Relaxed structures from a DFT study of Cd on Sn's site in free-standing monolayer 1T-SnSe2

They can include metastable forms and reference structures, such as a clean host or a free molecule. Learned potentials proposed many of the starting structures, and made any amorphous part.

A slab (CdSe72Sn35, charge -2), relaxed in HSE06:
108
Lattice="22.9362 0 0 -11.4681 19.8634 0 0 0 19" pbc="T T F"
Se 9.565 1.109 7.949
Se 2.01 1.163 7.901
Se 20.922 1.164 7.902
Se -0.001 4.43 7.912
Se -1.914 7.732 7.922
Se 1.913 7.732 7.922
Se -3.825 11.032 7.917
Se 0 11.037 7.909
Se 3.825 11.033 7.921
Se 7.646 11.025 7.947
Se 15.29 11.024 7.945
Se -5.726 14.339 7.91
Se -1.907 14.344 7.904
Se 1.909 14.344 7.907
Se 5.727 14.34 7.916
Se 11.467 17.539 7.897
Se -7.631 17.649 7.902
Se 7.63 17.649 7.907
Se -3.812 17.655 7.913
Se 0.001 17.661 7.918
Se 3.814 17.655 7.919
Se 5.755 1.105 7.958
Se 13.372 1.11 7.952
Se 17.181 1.105 7.963
Se 3.833 4.432 7.962
Se 7.647 4.414 7.97
Se 11.468 4.414 7.972
Se 15.289 4.414 7.972
Se 19.103 4.431 7.965
Se 5.742 7.727 7.951
Se 9.558 7.722 7.97
Se 13.379 7.722 7.97
Se 17.194 7.726 7.951
Se 11.468 11.032 7.963
Se 9.545 14.328 7.954
Se 13.39 14.328 7.952
Cd 0 -0.001 9.502
Sn 3.758 0 9.496
Sn 7.632 -0.001 9.496
Sn 11.468 0 9.499
Sn 15.304 0 9.501
Sn 19.178 0 9.501
Sn -1.879 3.253 9.505
Sn 1.879 3.254 9.503
Sn 5.708 3.295 9.526
Sn 9.549 3.307 9.527
Sn 13.387 3.307 9.529
Sn 17.228 3.296 9.53
Sn -3.816 6.609 9.504
Sn 0 6.591 9.48
Sn 3.816 6.609 9.503
Sn 7.639 6.615 9.527
Sn 11.468 6.621 9.532
Sn 15.297 6.616 9.528
Sn -5.734 9.931 9.496
Sn -1.91 9.923 9.472
Sn 1.91 9.923 9.474
Sn 5.734 9.931 9.498
Sn 9.558 9.94 9.522
Sn 13.379 9.94 9.522
Sn -3.829 13.247 9.466
Sn 0 13.242 9.463
Sn 3.829 13.247 9.471
Sn -7.652 13.253 9.491
Sn 7.652 13.253 9.495
Sn 11.468 13.272 9.517
Sn -9.588 16.608 9.494
Sn -5.759 16.568 9.467
Sn -1.919 16.556 9.468
Sn 1.919 16.556 9.471
Sn 5.76 16.568 9.475
Sn 9.589 16.608 9.496
Se -1.923 5.536 11.045
Se 1.923 5.536 11.044
Se -3.822 8.84 11.049
Se 0 8.831 11.033
Se 3.822 8.839 11.05
Se -5.725 12.136 11.042
Se -1.91 12.141 11.024
Se 1.909 12.141 11.026
Se 5.725 12.135 11.046
Se -7.634 15.43 11.032
Se -3.821 15.448 11.023
Se -0.001 15.447 11.024
Se 3.82 15.448 11.029
Se 7.635 15.429 11.037
Se -5.712 18.758 11.035
Se -1.904 18.752 11.046
Se 1.903 18.753 11.049
Se 5.713 18.759 11.041
Se 3.837 2.213 11.092
Se 7.655 2.207 11.08
Se 11.467 2.202 11.079
Se 15.28 2.209 11.084
Se 19.099 2.214 11.096
Se 0.001 2.326 11.103
Se 5.742 5.524 11.083
Se 9.56 5.519 11.089
Se 13.376 5.52 11.091
Se 17.194 5.525 11.085
Se 7.643 8.831 11.076
Se 11.468 8.826 11.086
Se 15.294 8.832 11.076
Se 9.555 12.13 11.075
Se 13.383 12.13 11.073
Se 11.469 15.432 11.086
Se -9.451 18.697 11.097
Se 9.454 18.698 11.099

A slab (CdSe72Sn35, charge +2), relaxed in HSE06:
108
Lattice="22.9362 0 0 -11.4681 19.8634 0 0 0 19" pbc="T T F"
Se -0.094 4.438 7.488
Se 3.939 4.46 7.509
Se 18.911 4.509 7.516
Se 7.734 4.442 7.577
Se -1.972 7.743 7.634
Se 1.906 7.73 7.62
Se 5.761 7.783 7.603
Se 13.39 14.149 7.56
Se 9.549 1.092 7.742
Se 13.36 1.093 7.746
Se 17.19 1.09 7.739
Se 11.475 4.41 7.694
Se 15.229 4.404 7.703
Se 9.579 7.748 7.659
Se 13.362 7.722 7.689
Se 17.141 7.755 7.669
Se -3.854 11.038 7.722
Se -0.023 11.029 7.704
Se 3.806 11.048 7.69
Se 11.449 11.014 7.69
Se 15.289 11.003 7.699
Se 7.645 11.058 7.694
Se -1.936 14.338 7.742
Se 1.882 14.342 7.733
Se 9.538 14.346 7.727
Se -5.761 14.352 7.732
Se 5.712 14.356 7.718
Se 3.794 17.647 7.734
Se 11.477 17.567 7.691
Se 7.625 17.668 7.712
Se 5.749 1.063 7.753
Se 21.07 1.157 7.793
Se -3.851 17.648 7.758
Se -0.034 17.646 7.752
Se 2.062 1.138 7.861
Se -7.728 17.777 7.851
Sn 1.913 3.495 8.795
Sn 20.708 3.404 8.947
Sn 13.322 16.271 8.982
Sn 5.872 3.397 9.072
Sn -0.037 6.653 9.12
Sn 3.875 6.695 9.135
Sn 9.587 3.32 9.243
Sn 7.677 6.676 9.179
Sn 19.036 6.655 9.182
Sn 1.903 9.95 9.243
Sn 5.735 9.966 9.233
Sn 13.345 3.301 9.3
Sn 17.091 3.285 9.266
Sn 11.464 6.624 9.257
Sn 15.252 6.619 9.259
Sn -1.929 9.938 9.259
Sn 9.544 9.942 9.263
Sn 13.359 9.915 9.263
Sn 17.176 9.92 9.282
Sn -3.831 13.23 9.301
Sn -0.013 13.239 9.299
Sn 11.413 13.195 9.259
Sn 15.292 13.179 9.264
Sn 3.808 13.254 9.283
Sn 7.621 13.251 9.281
Sn -5.741 16.525 9.324
Sn -1.922 16.534 9.322
Sn 1.896 16.544 9.309
Sn 5.72 16.557 9.293
Sn 9.528 16.576 9.299
Cd 11.449 19.7 9.299
Sn -3.792 19.842 9.324
Sn -0.001 19.845 9.316
Sn 3.8 19.841 9.304
Sn 7.647 19.842 9.325
Sn 3.933 0.059 9.454
Se 1.944 5.381 10.619
Se -1.849 5.37 10.654
Se 5.75 5.539 10.684
Se 7.548 2.238 10.823
Se 19.104 2.282 10.784
Se 9.519 5.518 10.788
Se 13.359 5.522 10.841
Se 17.208 5.514 10.788
Se 0 8.746 10.779
Se -3.814 8.774 10.817
Se 3.803 8.788 10.779
Se 7.625 8.824 10.797
Se 11.445 8.818 10.827
Se 15.271 8.815 10.837
Se 1.896 12.109 10.844
Se 5.709 12.116 10.837
Se 13.354 12.134 10.814
Se -7.756 15.473 10.773
Se 11.531 15.467 10.789
Se 11.414 2.211 10.866
Se 15.246 2.207 10.874
Se -5.752 12.124 10.859
Se -1.919 12.1 10.857
Se 9.543 12.132 10.851
Se -3.843 15.417 10.883
Se -0.018 15.433 10.878
Se 3.809 15.439 10.862
Se 7.629 15.426 10.85
Se -5.706 18.695 10.928
Se 9.455 18.713 10.898
Se -1.926 18.754 10.893
Se 1.886 18.751 10.881
Se 5.694 18.764 10.864
Se 4.287 2.207 11.208
Se -9.587 19.623 11.337
Se 1.937 2.094 11.512

A slab (CdSe72Sn35, charge +1, net moment 1 μB), relaxed in HSE06:
108
Lattice="22.9362 0 0 -11.4681 19.8634 0 0 0 19" pbc="T T F"
Se 20.802 1.257 7.41
Se 11.489 17.387 7.41
Se 18.936 4.587 7.627
Se 13.441 14.106 7.626
Se 7.559 17.607 7.566
Se 17.101 1.13 7.707
Se 9.529 14.245 7.707
Se 15.23 4.437 7.814
Se 11.458 10.971 7.813
Se 5.684 14.294 7.787
Se 3.753 17.639 7.787
Se 9.546 1.096 7.934
Se 13.333 1.103 7.856
Se 7.674 4.431 7.916
Se 11.458 4.415 7.885
Se -1.89 7.721 7.914
Se 5.722 7.72 7.935
Se 9.552 7.716 7.885
Se 13.369 7.719 7.862
Se 17.183 7.768 7.87
Se -3.82 11.036 7.937
Se -0.007 11.018 7.948
Se 3.79 10.994 7.917
Se 7.622 10.995 7.856
Se 15.319 10.996 7.87
Se -1.93 14.348 7.948
Se 1.869 14.321 7.893
Se -5.727 14.367 7.913
Se -0.052 17.649 7.917
Se 5.758 1.1 7.999
Se 2.063 1.191 8.026
Se 0.099 4.29 8.006
Se 3.832 4.437 7.999
Se 1.902 7.676 7.987
Se -3.869 17.672 7.986
Se -7.704 17.805 8.006
Cd 11.296 19.765 8.576
Sn 20.771 3.392 8.948
Sn 13.323 16.292 8.948
Sn 9.538 16.57 9.093
Sn 7.651 19.839 9.092
Sn 17.148 3.304 9.299
Sn 7.628 13.241 9.347
Sn 11.435 13.198 9.299
Sn 5.725 16.548 9.272
Sn 3.812 19.849 9.347
Sn 13.381 3.304 9.427
Sn 15.277 6.624 9.419
Sn 19.082 6.663 9.41
Sn 9.551 9.936 9.427
Sn 13.375 9.919 9.419
Sn 3.81 13.238 9.432
Sn 15.311 13.194 9.41
Sn 1.901 16.544 9.431
Sn 7.668 0.019 9.546
Sn 9.602 3.314 9.483
Sn 5.845 3.374 9.51
Sn -0.016 6.594 9.53
Sn 3.85 6.631 9.546
Sn 11.473 6.624 9.45
Sn 7.671 6.658 9.483
Sn -1.913 9.928 9.503
Sn 1.899 9.922 9.521
Sn 5.731 9.937 9.47
Sn 17.196 9.928 9.479
Sn -3.826 13.243 9.502
Sn -0.008 13.238 9.503
Sn -1.926 16.547 9.52
Sn -5.765 16.552 9.529
Sn 0.003 19.859 9.47
Sn 3.875 0.146 9.641
Sn 2.064 3.282 9.64
Se 9.641 18.809 10.524
Se 19.231 2.195 10.715
Se 11.517 15.557 10.715
Se 7.701 15.504 10.794
Se 5.809 18.781 10.794
Se 15.348 2.192 10.935
Se -1.966 5.369 10.881
Se 17.207 5.468 10.926
Se 9.573 12.196 10.935
Se 13.339 12.168 10.925
Se -7.801 15.476 10.88
Se 3.866 15.474 10.941
Se 11.522 2.207 11.032
Se 9.585 5.534 11.034
Se 13.396 5.512 10.995
Se -3.834 8.801 11.041
Se 11.471 8.845 10.995
Se 15.273 8.818 11.009
Se 7.672 8.875 11.032
Se -5.764 12.143 11.04
Se 5.75 12.169 10.983
Se 0.012 15.453 11.05
Se 1.945 18.759 10.983
Se 7.735 2.236 11.085
Se 1.883 5.475 11.135
Se 5.804 5.58 11.085
Se -0.019 8.803 11.083
Se 3.823 8.833 11.081
Se -1.922 12.133 11.069
Se 1.921 12.147 11.05
Se -3.854 15.445 11.082
Se -5.785 18.756 11.134
Se -1.907 18.758 11.08
Se 4.085 2.359 11.187
Se 0.677 1.681 11.589
Se -9.671 19.604 11.59

A slab (CdSe72Sn35, charge +1, net moment 1 μB), relaxed in HSE06:
108
Lattice="22.9362 0 0 -11.4681 19.8634 0 0 0 19" pbc="T T F"
Se 2.217 1.208 7.701
Se 20.72 1.207 7.703
Se 4.034 4.554 7.821
Se 18.903 4.554 7.823
Se 11.467 17.364 7.838
Se -0.002 4.312 7.89
Se 5.86 1.11 8.014
Se 17.077 1.11 8.016
Se -1.934 7.74 8.002
Se 1.934 7.739 8.002
Se 9.514 14.254 8.002
Se 13.421 14.254 8.001
Se -7.628 17.629 7.999
Se 7.629 17.63 8.001
Se 7.727 4.42 8.069
Se 11.468 4.411 8.137
Se 15.21 4.42 8.069
Se 9.578 7.72 8.102
Se 13.358 7.72 8.102
Se 5.781 7.769 8.052
Se 17.155 7.768 8.052
Se -3.826 11.034 8.098
Se 0 11.047 8.092
Se 3.826 11.034 8.099
Se 7.642 11.018 8.086
Se 11.468 10.987 8.067
Se 15.294 11.017 8.085
Se -5.722 14.335 8.09
Se 5.722 14.335 8.092
Se -1.898 14.351 8.134
Se 1.899 14.351 8.135
Se -3.8 17.657 8.12
Se 3.801 17.657 8.122
Se 9.587 1.101 8.151
Se 13.35 1.102 8.152
Se 0.001 17.655 8.165
Cd 0.001 0.043 8.276
Sn 2.17 3.425 9.152
Sn 20.766 3.424 9.156
Sn 3.889 0.019 9.451
Sn 19.048 0.019 9.454
Sn 0 6.626 9.525
Sn 3.862 6.675 9.547
Sn 19.074 6.675 9.549
Sn 9.572 16.475 9.481
Sn 13.364 16.476 9.479
Sn 5.817 3.32 9.561
Sn 17.119 3.32 9.561
Sn 7.666 6.63 9.648
Sn 15.27 6.631 9.649
Sn -1.907 9.934 9.636
Sn 1.907 9.934 9.636
Sn 7.641 13.22 9.632
Sn 11.468 13.197 9.582
Sn 15.295 13.221 9.631
Sn -5.724 16.543 9.638
Sn 5.724 16.543 9.641
Sn 9.579 3.312 9.707
Sn 13.357 3.312 9.709
Sn 11.468 6.623 9.693
Sn 5.745 9.942 9.659
Sn 9.555 9.923 9.662
Sn 13.381 9.923 9.661
Sn 17.191 9.943 9.658
Sn -3.816 13.24 9.678
Sn 0 13.241 9.696
Sn 3.816 13.24 9.68
Sn -1.907 16.544 9.716
Sn 1.907 16.544 9.717
Sn -3.79 19.858 9.681
Sn 0 19.858 9.741
Sn 3.79 19.858 9.683
Se 0 0.09 11.045
Se 3.687 2.237 10.987
Se 19.249 2.237 10.989
Se -1.911 5.38 10.981
Se 1.911 5.378 10.979
Se 5.691 5.49 11.139
Se 17.246 5.491 11.14
Se 11.469 15.435 11.089
Se 7.602 2.214 11.231
Se 15.335 2.215 11.232
Se -3.808 8.791 11.189
Se 0 8.77 11.166
Se 3.808 8.79 11.189
Se 7.636 8.823 11.228
Se 11.468 8.837 11.237
Se 15.3 8.824 11.228
Se -5.748 12.146 11.229
Se -1.909 12.112 11.239
Se 1.908 12.112 11.24
Se 5.748 12.145 11.23
Se 9.563 12.148 11.195
Se 13.374 12.148 11.194
Se -7.692 15.496 11.155
Se -3.849 15.456 11.248
Se 7.693 15.495 11.157
Se -5.806 18.784 11.171
Se 5.807 18.784 11.173
Se 11.468 2.218 11.299
Se 9.547 5.525 11.252
Se 13.39 5.525 11.252
Se 0 15.437 11.281
Se 3.848 15.456 11.25
Se -9.513 18.644 11.269
Se 9.513 18.644 11.27
Se -1.939 18.757 11.289
Se 1.939 18.757 11.29

A slab (CdSe72Sn35, charge +1, net moment 1 μB), relaxed in HSE06:
108
Lattice="22.9362 0 0 -11.4681 19.8634 0 0 0 19" pbc="T T F"
Se 2.15 1.184 7.71
Se 20.774 1.183 7.7
Se 4.021 4.548 7.7
Se 18.915 4.549 7.704
Se -0.002 4.309 7.821
Se 5.817 1.107 7.896
Se 17.098 1.113 7.879
Se 7.713 4.433 7.919
Se 15.218 4.438 7.92
Se -1.925 7.725 7.867
Se 1.923 7.725 7.864
Se 5.783 7.777 7.906
Se 17.152 7.778 7.914
Se -3.828 11.03 7.949
Se 0 11.029 7.931
Se 3.827 11.031 7.944
Se 5.724 14.329 7.95
Se 11.47 17.451 7.878
Se -7.625 17.619 7.899
Se -3.801 17.643 7.945
Se 3.797 17.647 7.94
Se 7.623 17.625 7.903
Se 9.579 1.11 7.968
Se 13.344 1.113 7.963
Se 11.465 4.429 7.971
Se 9.576 7.747 7.961
Se 13.36 7.749 7.966
Se 7.654 11.04 7.962
Se 11.47 11.041 7.981
Se 15.282 11.044 7.973
Se -5.721 14.329 7.955
Se -1.906 14.335 7.959
Se 1.906 14.336 7.956
Se 9.542 14.298 7.953
Se 13.393 14.315 7.973
Se -0.002 17.653 7.966
Cd 0.002 0.075 8.64
Sn 2.192 3.414 9.077
Sn 20.748 3.411 9.076
Sn 19.026 0.012 9.368
Sn 5.824 3.312 9.436
Sn 17.106 3.321 9.434
Sn -0.001 6.617 9.385
Sn 3.869 6.672 9.41
Sn 19.067 6.672 9.416
Sn -7.588 19.85 9.401
Sn 9.578 3.317 9.537
Sn 13.351 3.319 9.535
Sn 7.67 6.642 9.497
Sn 11.466 6.638 9.542
Sn 15.263 6.646 9.504
Sn -1.909 9.933 9.484
Sn 1.908 9.932 9.481
Sn 5.747 9.949 9.513
Sn 9.562 9.947 9.543
Sn 13.375 9.948 9.55
Sn -5.746 9.95 9.521
Sn -7.638 13.241 9.537
Sn -3.817 13.241 9.522
Sn -0.001 13.238 9.519
Sn 3.815 13.24 9.517
Sn 7.64 13.235 9.526
Sn 11.476 13.244 9.546
Sn -9.55 16.545 9.5
Sn -5.719 16.545 9.498
Sn -1.906 16.543 9.526
Sn 1.901 16.543 9.523
Sn 5.711 16.543 9.49
Sn 9.563 16.506 9.461
Sn -3.783 19.85 9.51
Sn -0.004 19.855 9.541
Sn 3.771 19.854 9.501
Se 3.759 2.264 10.899
Se 19.168 2.267 10.892
Se -1.896 5.382 10.86
Se 1.895 5.386 10.858
Se 5.713 5.508 10.995
Se 17.22 5.508 11
Se -3.8 8.787 11.046
Se 0.001 8.762 11.014
Se 3.802 8.791 11.04
Se -5.715 18.785 11.041
Se 5.718 18.782 11.03
Se 7.635 2.22 11.074
Se 11.467 2.209 11.111
Se 15.298 2.216 11.067
Se 9.546 5.528 11.091
Se 13.386 5.526 11.093
Se 7.634 8.825 11.085
Se 11.465 8.835 11.11
Se 15.301 8.824 11.093
Se -5.715 12.127 11.097
Se -1.904 12.112 11.075
Se 1.906 12.112 11.073
Se 5.722 12.134 11.089
Se 9.552 12.15 11.106
Se 13.381 12.145 11.116
Se -3.82 15.449 11.084
Se 0 15.438 11.092
Se 3.82 15.45 11.08
Se -7.63 15.454 11.073
Se 7.63 15.471 11.061
Se 11.464 15.474 11.085
Se -1.901 18.754 11.099
Se 1.908 18.757 11.095
Se -9.244 18.668 11.16
Se 9.23 18.682 11.217
Se 22.713 0.009 11.3

A slab (CdSe72Sn35, charge +2), relaxed in HSE06:
108
Lattice="22.9362 0 0 -11.4681 19.8634 0 0 0 19" pbc="T T F"
Se 2.219 1.207 7.713
Se 20.708 1.206 7.717
Se 4.03 4.559 7.802
Se 18.897 4.558 7.805
Se 11.463 17.35 7.828
Se -0.005 4.305 7.899
Se 5.846 1.116 8.006
Se 17.083 1.115 8.012
Se -1.926 7.74 7.988
Se 1.918 7.74 7.988
Se 5.779 7.774 8.038
Se 17.149 7.773 8.037
Se 9.512 14.254 8.001
Se 13.414 14.254 7.998
Se -7.641 17.643 8.002
Se 7.631 17.643 8.008
Se 9.585 1.104 8.142
Se 13.344 1.103 8.145
Se 7.721 4.431 8.053
Se 11.465 4.412 8.123
Se 15.208 4.43 8.055
Se 9.57 7.724 8.087
Se 13.358 7.723 8.086
Se -3.83 11.042 8.088
Se 3.822 11.043 8.091
Se 7.638 11.019 8.077
Se 11.463 10.993 8.058
Se 15.289 11.019 8.074
Se -0.004 11.051 8.083
Se -5.725 14.337 8.085
Se 5.717 14.337 8.091
Se -1.91 14.355 8.129
Se 1.903 14.355 8.132
Se -3.81 17.659 8.118
Se 3.803 17.659 8.123
Se -0.003 17.664 8.164
Cd -0.004 0.027 8.251
Sn 2.177 3.432 9.141
Sn 20.751 3.432 9.143
Sn 3.887 0.017 9.448
Sn 19.042 0.016 9.456
Sn 5.818 3.327 9.543
Sn 17.11 3.327 9.547
Sn -0.004 6.645 9.507
Sn 3.861 6.683 9.534
Sn 19.067 6.683 9.534
Sn 9.571 16.466 9.482
Sn 13.356 16.467 9.48
Sn 7.664 6.636 9.632
Sn 15.264 6.636 9.633
Sn -1.913 9.946 9.625
Sn 1.905 9.946 9.626
Sn 5.742 9.946 9.649
Sn 17.186 9.946 9.646
Sn 7.638 13.216 9.63
Sn 11.464 13.189 9.582
Sn 15.289 13.216 9.625
Sn -5.728 16.538 9.636
Sn 5.719 16.538 9.643
Sn 7.674 0 9.673
Sn 11.464 -0.001 9.734
Sn 15.254 0 9.679
Sn 9.575 3.316 9.694
Sn 13.353 3.316 9.696
Sn 11.464 6.625 9.678
Sn 9.551 9.923 9.652
Sn 13.377 9.922 9.65
Sn -3.821 13.243 9.673
Sn -0.004 13.246 9.691
Sn 3.813 13.243 9.677
Sn -1.911 16.546 9.713
Sn 1.903 16.546 9.716
Se -0.004 0.104 11.026
Se 3.678 2.225 10.972
Se 19.252 2.226 10.977
Se -1.892 5.381 10.957
Se 1.884 5.38 10.956
Se 5.685 5.49 11.123
Se 17.243 5.491 11.125
Se 11.465 15.419 11.089
Se 7.591 2.22 11.218
Se 15.336 2.221 11.222
Se 9.535 5.525 11.238
Se 13.392 5.526 11.238
Se -3.807 8.793 11.177
Se -0.005 8.766 11.153
Se 3.798 8.792 11.178
Se 7.629 8.816 11.217
Se 11.464 8.835 11.226
Se 15.299 8.817 11.215
Se -5.747 12.144 11.222
Se -1.917 12.115 11.233
Se 1.907 12.115 11.235
Se 5.738 12.144 11.226
Se 9.558 12.14 11.193
Se 13.371 12.141 11.19
Se -7.695 15.499 11.153
Se -3.852 15.454 11.246
Se 7.688 15.499 11.159
Se -5.832 18.79 11.163
Se 5.823 18.79 11.17
Se 11.463 2.215 11.287
Se -0.005 15.44 11.279
Se 3.843 15.454 11.251
Se -9.535 18.641 11.268
Se 9.527 18.64 11.271
Se -1.941 18.76 11.283
Se 1.931 18.76 11.286

A slab (CdSe72Sn35), relaxed in HSE06:
108
Lattice="22.9362 0 0 -11.4681 19.8634 0 0 0 19" pbc="T T F"
Se 20.889 1.201 7.639
Se 11.486 17.489 7.64
Se 7.578 17.616 7.709
Se 17.14 1.117 7.832
Se 18.968 4.552 7.755
Se 13.428 14.149 7.756
Se 9.539 14.283 7.832
Se 13.353 1.105 7.934
Se 2.129 1.227 7.935
Se 15.254 4.431 7.914
Se 7.635 11.009 7.934
Se 11.466 10.993 7.915
Se 5.69 14.304 7.87
Se 3.766 17.637 7.87
Se 5.781 1.097 8.037
Se 9.565 1.101 7.993
Se 0.087 4.315 8.047
Se 7.687 4.436 7.977
Se 11.474 4.42 7.964
Se 3.842 4.455 8.036
Se -1.889 7.714 7.992
Se 1.909 7.692 8.029
Se 5.738 7.731 7.993
Se 9.566 7.724 7.965
Se 13.382 7.725 7.953
Se 17.195 7.761 7.961
Se -3.82 11.035 8.013
Se -0.008 11.018 8.007
Se 3.798 11.002 7.973
Se 15.32 11.009 7.961
Se -1.928 14.344 8.007
Se 1.872 14.321 7.955
Se -5.73 14.367 7.992
Se -0.04 17.648 7.973
Se -3.849 17.668 8.028
Se -7.686 17.778 8.047
Cd 11.423 19.838 9.006
Sn 20.816 3.361 9.099
Sn 13.32 16.346 9.1
Sn 9.545 16.59 9.27
Sn 7.673 19.832 9.269
Sn 17.169 3.293 9.418
Sn 7.63 13.245 9.436
Sn 11.438 13.22 9.419
Sn 5.732 16.55 9.374
Sn 3.819 19.846 9.436
Sn 9.602 3.313 9.549
Sn 13.39 3.303 9.511
Sn 5.831 3.364 9.547
Sn -3.835 6.644 9.502
Sn 11.48 6.626 9.532
Sn 15.291 6.623 9.51
Sn 7.672 6.656 9.549
Sn 5.734 9.932 9.53
Sn 9.557 9.942 9.511
Sn 13.382 9.929 9.51
Sn -7.63 13.218 9.502
Sn 3.813 13.236 9.494
Sn 1.902 16.545 9.494
Sn 0.002 19.861 9.53
Sn 7.653 0.026 9.594
Sn 0.012 6.574 9.584
Sn 3.85 6.611 9.595
Sn -5.734 9.93 9.56
Sn -1.905 9.921 9.57
Sn 1.906 9.913 9.57
Sn -0.007 13.236 9.559
Sn -3.827 13.251 9.57
Sn -5.767 16.584 9.584
Sn -1.928 16.554 9.569
Sn 3.819 0.154 9.661
Sn 2.044 3.226 9.66
Se 9.535 18.746 10.777
Se 19.205 2.211 10.864
Se 7.67 15.468 10.914
Se 11.519 15.524 10.865
Se 5.764 18.77 10.914
Se 15.337 2.192 11.03
Se -1.937 5.369 10.979
Se 17.213 5.479 11.026
Se 9.568 12.184 11.031
Se 13.353 12.165 11.026
Se -7.784 15.5 10.979
Se 3.85 15.464 11.015
Se 7.741 2.244 11.135
Se 11.525 2.208 11.099
Se 9.592 5.536 11.102
Se 13.402 5.515 11.078
Se 5.816 5.579 11.136
Se -3.823 8.801 11.117
Se -0.009 8.799 11.137
Se 3.828 8.826 11.127
Se 11.479 8.846 11.079
Se 15.283 8.822 11.094
Se 7.676 8.874 11.1
Se -5.756 12.149 11.117
Se -1.917 12.133 11.13
Se 1.92 12.14 11.103
Se 5.741 12.153 11.051
Se -3.851 15.454 11.136
Se 0.007 15.453 11.103
Se -1.908 18.763 11.127
Se 1.929 18.756 11.051
Se 4.089 2.359 11.21
Se 1.908 5.468 11.159
Se -5.776 18.778 11.16
Se 0.576 1.7 11.361
Se -9.703 19.505 11.361

A slab (CdSe72Sn35), relaxed in HSE06:
108
Lattice="22.9362 0 0 -11.4681 19.8634 0 0 0 19" pbc="T T F"
Se 19.136 3.859 7.6
Se 20.479 1.919 7.782
Se 15.297 4.397 7.813
Se 13.395 7.73 7.82
Se 15.324 11.022 7.834
Se 11.472 11.053 7.833
Se 5.72 14.354 7.837
Se 9.549 14.363 7.826
Se 7.616 17.736 7.808
Se 17.038 0.974 7.858
Se 9.526 1.111 7.915
Se 13.327 1.081 7.883
Se 11.458 4.411 7.87
Se 9.549 7.727 7.874
Se 17.324 7.663 7.916
Se -3.785 11.007 7.929
Se 0.003 10.995 7.95
Se 3.819 11.028 7.915
Se 7.638 11.035 7.86
Se -1.903 14.331 7.905
Se 1.889 14.317 7.891
Se -5.704 14.353 7.869
Se 13.403 14.363 7.859
Se -0.016 17.648 7.899
Se 3.76 17.624 7.876
Se 11.511 17.646 7.874
Se -7.625 17.7 7.91
Se -3.82 17.664 7.905
Se 5.705 1.134 7.997
Se 7.625 4.421 7.955
Se 1.908 7.719 8.033
Se 5.722 7.725 7.96
Se 1.905 1.21 8.097
Se 3.805 4.444 8.077
Se -1.916 7.653 8.078
Se -0.029 4.436 8.223
Sn 17.173 3.225 9.343
Sn 13.366 3.302 9.413
Sn 11.477 6.632 9.408
Sn 15.293 6.615 9.362
Sn -5.749 9.972 9.439
Sn 9.573 9.957 9.409
Sn 13.378 9.952 9.383
Sn -7.646 13.264 9.404
Sn 3.837 13.253 9.44
Sn 7.669 13.275 9.388
Sn 11.473 13.29 9.398
Sn 5.732 16.558 9.387
Sn 9.592 16.636 9.352
Sn 7.632 0.006 9.495
Sn 18.967 0.004 9.455
Sn 9.555 3.319 9.48
Sn 7.665 6.637 9.494
Sn 1.945 9.948 9.529
Sn -1.886 9.968 9.542
Sn 5.763 9.954 9.471
Sn 0.002 13.247 9.476
Sn -3.829 13.265 9.459
Sn 1.891 16.529 9.455
Sn -9.563 16.596 9.456
Sn -5.75 16.572 9.457
Sn -1.928 16.559 9.462
Sn 3.733 19.814 9.475
Sn -0.039 19.861 9.462
Sn 3.799 0 9.57
Sn 5.747 3.317 9.582
Sn 3.862 6.638 9.601
Sn 1.968 3.295 9.72
Sn 0.07 6.643 9.676
Sn -3.811 6.816 9.723
Cd -11.269 19.779 9.756
Sn -1.708 3.265 9.981
Se 17.222 5.451 10.918
Se 15.303 8.809 10.947
Se 7.662 15.494 10.919
Se 9.429 18.862 10.892
Se 11.489 2.219 11.016
Se 15.292 2.23 10.978
Se 9.609 5.541 11.021
Se 13.415 5.524 10.953
Se 11.499 8.836 10.959
Se 7.692 8.865 11.02
Se -5.747 12.142 10.997
Se 13.383 12.133 10.954
Se 1.925 12.165 11.043
Se 5.769 12.181 10.991
Se 9.576 12.16 10.959
Se -7.633 15.403 10.989
Se -3.826 15.45 11.022
Se -0.007 15.452 11.03
Se 3.833 15.453 10.992
Se 11.442 15.463 10.985
Se 1.866 18.749 11.037
Se 5.665 18.737 11.016
Se -1.903 18.758 11.039
Se 7.699 2.215 11.084
Se 19.011 2.219 11.069
Se 5.805 5.551 11.126
Se 0.002 8.877 11.143
Se 3.867 8.886 11.095
Se -1.912 12.173 11.057
Se -5.676 18.749 11.061
Se 3.914 2.203 11.208
Se -1.986 5.567 11.229
Se 1.982 5.575 11.231
Se -3.85 8.954 11.164
Se -9.343 18.604 11.199
Se 0.126 2.246 11.4
